Relaxed structures from a DFT study of gaseous Co(SiH3)(CO); name: carbonyl(silyl)cobalt

They can include metastable forms and fragments. An ion may have rearranged or come apart. Learned potentials proposed many of the starting structures.

The neutral form of Co(SiH3)(CO) (1 C, 1 Co, 3 H, 1 O and 1 Si atoms, triplet), relaxed in ωB97X-D3(BJ):
7
pbc="F F F"
Co -0.277 -0.674 -0.587
Si 0.415 1.047 0.926
H 1.766 1.617 0.623
H -0.491 2.238 0.96
H 0.508 0.61 2.356
C -0.803 -2.014 -1.776
O -1.117 -2.824 -2.501

The cation of Co(SiH3)(CO) (1 C, 1 Co, 3 H, 1 O and 1 Si atoms, charge +1, doublet), relaxed in ωB97X-D3(BJ):
7
pbc="F F F"
Co -0.17 -1.047 0.365
Si 0.346 1.047 0.543
H 1.72 1.536 0.34
H -0.662 2.085 0.815
H 0.31 -0.106 1.696
C -0.639 -1.622 -1.353
O -0.906 -1.893 -2.407

The anion of Co(SiH3)(CO) (1 C, 1 Co, 3 H, 1 O and 1 Si atoms, charge -1, doublet), relaxed in ωB97X-D3(BJ):
7
pbc="F F F"
Co -0.306 -0.747 -0.634
Si 0.406 0.99 0.871
H 1.857 1.43 0.815
H -0.275 2.342 0.769
H 0.269 0.748 2.363
C -0.805 -1.965 -1.718
O -1.147 -2.798 -2.466
